Relaxed structures: Pnma SrRuO3(100) on P63/mmc Mg(0001)

2 cells of SrRuO3(100) on 10 of Mg(0001), with [001] along [1-100]; the film is strained by +0.1% and −2.3% in the plane and +1.2% along its normal. The learned potential PET-MAD placed the film on the substrate, for up to three pairs of terminations. DFT then relaxed up to 6 Å on each side of the interface, with the rest of the substrate held and the rest of the film rigid, and the same atoms of each slab alone.

The interface (50 Mg, 60 O, 20 Ru and 20 Sr atoms), relaxed in r2SCAN+rVV10:
150
Lattice="0 5.4417 0 -15.7088 0 0 0 0 40.32" pbc="T T F"
Mg -14.138 0.907 7.442
Mg -10.996 0.907 7.442
Mg -7.854 0.907 7.442
Mg -4.713 0.907 7.442
Mg -1.571 0.907 7.442
Mg -12.567 3.628 7.442
Mg -9.425 3.628 7.442
Mg -6.283 3.628 7.442
Mg -3.142 3.628 7.442
Mg 0 3.628 7.442
Mg -12.566 1.813 10.059
Mg -9.424 1.813 10.059
Mg -6.282 1.813 10.059
Mg -3.14 1.813 10.059
Mg 0.001 1.813 10.059
Mg -14.137 4.534 10.059
Mg -10.995 4.534 10.059
Mg -7.853 4.534 10.059
Mg -4.711 4.534 10.059
Mg -1.57 4.534 10.059
Mg -14.138 0.907 12.656
Mg -10.996 0.907 12.656
Mg -7.854 0.907 12.656
Mg -4.713 0.907 12.656
Mg -1.571 0.907 12.656
Mg -12.567 3.628 12.656
Mg -9.425 3.628 12.656
Mg -6.284 3.628 12.656
Mg -3.142 3.628 12.656
Mg 0 3.628 12.656
Mg -0.003 1.685 15.071
Mg -14.132 4.497 15.118
Mg -1.584 4.498 15.118
Mg -12.582 1.808 15.302
Mg -3.132 1.808 15.301
Mg -11.038 4.51 15.301
Mg -4.678 4.509 15.303
Mg -9.429 1.769 15.357
Mg -6.284 1.768 15.357
Mg -7.858 4.482 15.372
Mg -0.01 3.319 17.352
Mg -14.36 0.714 17.773
Mg -1.37 0.714 17.776
Mg -12.974 3.524 17.932
Mg -2.755 3.525 17.933
Mg -9.65 3.54 18.043
Mg -6.082 3.541 18.041
Mg -11.352 0.873 18.238
Mg -4.381 0.871 18.233
Mg -7.867 0.803 18.303
O -12.962 5.28 18.842
O -2.772 5.281 18.842
O -9.711 5.324 18.9
O -6.021 5.324 18.899
O -0.016 1.053 19.422
Ru -13.623 1.509 20.137
Ru -2.116 1.511 20.138
Ru -9.787 1.59 20.247
Ru -5.944 1.589 20.247
O -7.864 1.251 20.295
O -11.733 1.661 20.393
O -4.004 1.66 20.391
Sr -0.014 4.303 20.707
Sr -11.734 4.234 20.85
Sr -4.003 4.235 20.851
Sr -7.868 4.287 20.851
O -14.07 2.789 21.633
O -1.667 2.79 21.633
O -9.612 2.863 21.745
O -6.127 2.863 21.744
O -13.68 0.036 21.989
O -2.058 0.036 21.99
O -9.948 0.081 22.103
O -5.788 0.081 22.105
Sr -0.014 1.338 23.128
Sr -7.869 1.357 23.132
O -11.804 3.699 23.238
O -3.934 3.698 23.237
Ru -13.775 3.975 23.26
Ru -9.841 4.002 23.333
Ru -5.896 4.002 23.334
Ru -1.962 3.975 23.261
O -0.014 4.277 23.334
Sr -11.82 1.219 23.418
Sr -3.917 1.219 23.419
O -7.869 4.284 23.394
O -13.963 2.416 24.512
O -9.646 2.408 24.533
O -6.092 2.408 24.534
O -1.776 2.416 24.512
O -13.525 5.135 24.846
O -2.214 5.135 24.846
O -10.075 5.127 24.906
O -5.663 5.127 24.907
Sr -7.869 3.942 25.969
Sr -0.015 3.942 25.969
O -7.869 0.939 26.115
O -0.015 0.939 26.115
Ru -13.76 1.239 26.094
Ru -9.833 1.239 26.094
Ru -5.905 1.239 26.094
Ru -1.978 1.239 26.094
O -11.796 1.54 26.074
O -3.942 1.54 26.074
Sr -11.796 3.978 26.219
Sr -3.942 3.978 26.219
O -13.985 2.758 27.33
O -9.607 2.758 27.33
O -6.131 2.758 27.33
O -1.753 2.758 27.33
O -13.534 0.037 27.657
O -10.058 0.037 27.657
O -5.68 0.037 27.657
O -2.204 0.037 27.657
Sr -7.869 1.257 28.768
Sr -0.015 1.257 28.768
O -11.796 3.66 28.873
O -3.942 3.66 28.873
Ru -13.76 3.96 28.893
Ru -9.833 3.96 28.893
Ru -5.905 3.96 28.893
Ru -1.978 3.96 28.893
O -7.869 4.261 28.914
O -0.015 4.261 28.914
Sr -11.796 1.222 29.018
Sr -3.942 1.222 29.018
O -13.985 2.442 30.129
O -9.607 2.442 30.129
O -6.131 2.442 30.129
O -1.753 2.442 30.129
O -13.534 5.163 30.456
O -10.058 5.163 30.456
O -5.68 5.163 30.456
O -2.204 5.163 30.456
Sr -7.869 3.942 31.567
Sr -0.015 3.942 31.567
O -7.869 0.939 31.713
O -0.015 0.939 31.713
Ru -13.76 1.239 31.692
Ru -9.833 1.239 31.692
Ru -5.905 1.239 31.692
Ru -1.978 1.239 31.692
O -11.796 1.54 31.672
O -3.942 1.54 31.672
Sr -11.796 3.978 31.817
Sr -3.942 3.978 31.817
O -13.985 2.758 32.928
O -9.607 2.758 32.928
O -6.131 2.758 32.928
O -1.753 2.758 32.928

The strained slab of Pnma SrRuO3(100) alone (60 O, 20 Ru and 20 Sr atoms), relaxed in r2SCAN+rVV10:
100
Lattice="0 5.4417 0 -15.7088 0 0 0 0 26.88" pbc="T T F"
O -13.661 5.231 6.732
O -9.934 5.231 6.732
O -5.807 5.231 6.732
O -2.079 5.231 6.732
Sr -7.87 4.154 7.676
Sr -0.016 4.154 7.676
Ru -13.736 1.301 7.751
Ru -9.858 1.301 7.751
O -7.87 1.295 7.778
Ru -5.882 1.301 7.751
Ru -2.004 1.301 7.751
O -0.016 1.295 7.778
O -11.797 1.617 7.856
O -3.943 1.617 7.856
Sr -11.797 4.144 7.978
Sr -3.943 4.144 7.978
O -13.952 2.926 9.003
O -9.643 2.926 9.003
O -6.097 2.926 9.003
O -1.789 2.926 9.003
O -13.617 0.116 9.521
O -9.977 0.116 9.521
O -5.763 0.116 9.521
O -2.123 0.116 9.521
Sr -7.87 1.376 10.403
Sr -0.016 1.376 10.403
O -11.797 3.752 10.621
O -3.943 3.752 10.621
Ru -13.761 4.019 10.652
Ru -9.834 4.019 10.652
Ru -5.907 4.019 10.652
Ru -1.979 4.019 10.652
O -7.87 4.29 10.72
O -0.016 4.29 10.72
Sr -11.797 1.274 10.768
Sr -3.943 1.274 10.768
O -13.963 2.436 11.858
O -9.631 2.436 11.858
O -6.109 2.436 11.858
O -1.777 2.436 11.858
O -13.539 5.149 12.258
O -10.056 5.149 12.258
O -5.685 5.149 12.258
O -2.201 5.149 12.258
Sr -7.87 3.954 13.315
Sr -0.016 3.954 13.315
Ru -13.761 1.251 13.44
Ru -9.834 1.251 13.44
Ru -5.907 1.251 13.44
Ru -1.979 1.251 13.44
O -11.797 1.552 13.419
O -3.943 1.552 13.419
O -7.87 0.951 13.46
O -0.016 0.951 13.46
Sr -11.797 3.99 13.565
Sr -3.943 3.99 13.565
O -13.986 2.77 14.676
O -9.608 2.77 14.676
O -6.132 2.77 14.676
O -1.754 2.77 14.676
O -13.536 0.049 15.003
O -10.059 0.049 15.003
O -5.681 0.049 15.003
O -2.205 0.049 15.003
Sr -7.87 1.269 16.114
Sr -0.016 1.269 16.114
O -11.797 3.672 16.219
O -3.943 3.672 16.219
Ru -13.761 3.972 16.239
Ru -9.834 3.972 16.239
Ru -5.907 3.972 16.239
Ru -1.979 3.972 16.239
O -7.87 4.273 16.259
O -0.016 4.273 16.259
Sr -11.797 1.234 16.364
Sr -3.943 1.234 16.364
O -13.986 2.454 17.475
O -9.608 2.454 17.475
O -6.132 2.454 17.475
O -1.754 2.454 17.475
O -13.536 5.175 17.802
O -10.059 5.175 17.802
O -5.681 5.175 17.802
O -2.205 5.175 17.802
Sr -7.87 3.954 18.913
Sr -0.016 3.954 18.913
Ru -13.761 1.251 19.038
Ru -9.834 1.251 19.038
Ru -5.907 1.251 19.038
Ru -1.979 1.251 19.038
O -11.797 1.552 19.018
O -3.943 1.552 19.018
O -7.87 0.951 19.059
O -0.016 0.951 19.059
Sr -11.797 3.99 19.163
Sr -3.943 3.99 19.163
O -13.986 2.77 20.274
O -9.608 2.77 20.274
O -6.132 2.77 20.274
O -1.754 2.77 20.274

The strained slab of Pnma SrRuO3(100) alone (60 O, 20 Ru and 20 Sr atoms), relaxed in r2SCAN+rVV10:
100
Lattice="0 5.4417 0 -15.7088 0 0 0 0 28" pbc="T T F"
O -15.415 2.96 7.298
O -7.561 2.96 7.298
O -11.508 5.127 7.372
O -3.654 5.127 7.372
O -9.483 1.161 8.331
O -1.628 1.161 8.331
O -13.415 1.467 8.335
O -5.561 1.467 8.335
Ru -15.371 1.494 8.414
Ru -7.517 1.494 8.414
Sr -13.411 4.022 8.409
Sr -5.556 4.022 8.409
Sr -9.448 4.072 8.373
Sr -1.594 4.072 8.373
Ru -11.451 1.161 8.464
Ru -3.597 1.161 8.464
O -11.317 2.903 9.514
O -3.463 2.903 9.514
O -15.26 5.263 9.614
O -7.405 5.263 9.614
O -15.624 2.46 10.017
O -7.77 2.46 10.017
O -11.649 0.272 10.152
O -3.794 0.272 10.152
O -13.45 3.774 11.09
O -5.595 3.774 11.09
Sr -9.556 1.311 11.205
Sr -1.702 1.311 11.205
Ru -15.406 4.027 11.161
Ru -11.497 4.028 11.157
Ru -7.552 4.027 11.161
Ru -3.643 4.028 11.157
O -9.531 4.278 11.184
O -1.677 4.278 11.184
Sr -13.542 1.284 11.324
Sr -5.688 1.284 11.324
O -11.335 2.478 12.413
O -3.481 2.478 12.413
O -15.646 2.611 12.561
O -7.792 2.611 12.561
O -15.203 5.318 12.655
O -7.348 5.318 12.655
O -11.7 5.175 12.813
O -3.846 5.175 12.813
Sr -9.543 4.014 13.875
Sr -1.689 4.014 13.875
O -9.543 1.011 14.021
O -1.689 1.011 14.021
Ru -15.434 1.311 14
Ru -11.507 1.311 14
Ru -7.58 1.311 14
Ru -3.652 1.311 14
O -13.47 1.612 13.979
O -5.616 1.612 13.979
Sr -13.47 4.05 14.125
Sr -5.616 4.05 14.125
O -15.659 2.83 15.236
O -11.281 2.83 15.236
O -7.805 2.83 15.236
O -3.427 2.83 15.236
O -15.209 0.109 15.563
O -11.732 0.109 15.563
O -7.354 0.109 15.563
O -3.878 0.109 15.563
Sr -9.543 1.329 16.674
Sr -1.689 1.329 16.674
O -13.47 3.732 16.779
O -5.616 3.732 16.779
Ru -15.434 4.032 16.799
Ru -11.507 4.032 16.799
Ru -7.58 4.032 16.799
Ru -3.652 4.032 16.799
O -9.543 4.333 16.82
O -1.689 4.333 16.82
Sr -13.47 1.293 16.924
Sr -5.616 1.293 16.924
O -15.659 2.514 18.035
O -11.281 2.514 18.035
O -7.805 2.514 18.035
O -3.427 2.514 18.035
O -15.209 5.234 18.362
O -11.732 5.234 18.362
O -7.354 5.234 18.362
O -3.878 5.234 18.362
Sr -9.543 4.014 19.473
Sr -1.689 4.014 19.473
O -9.543 1.011 19.619
O -1.689 1.011 19.619
Ru -15.434 1.311 19.598
Ru -11.507 1.311 19.598
Ru -7.58 1.311 19.598
Ru -3.652 1.311 19.598
O -13.47 1.612 19.578
O -5.616 1.612 19.578
Sr -13.47 4.05 19.723
Sr -5.616 4.05 19.723
O -11.281 2.83 20.834
O -3.427 2.83 20.834
O -15.209 0.109 21.161
O -7.354 0.109 21.161
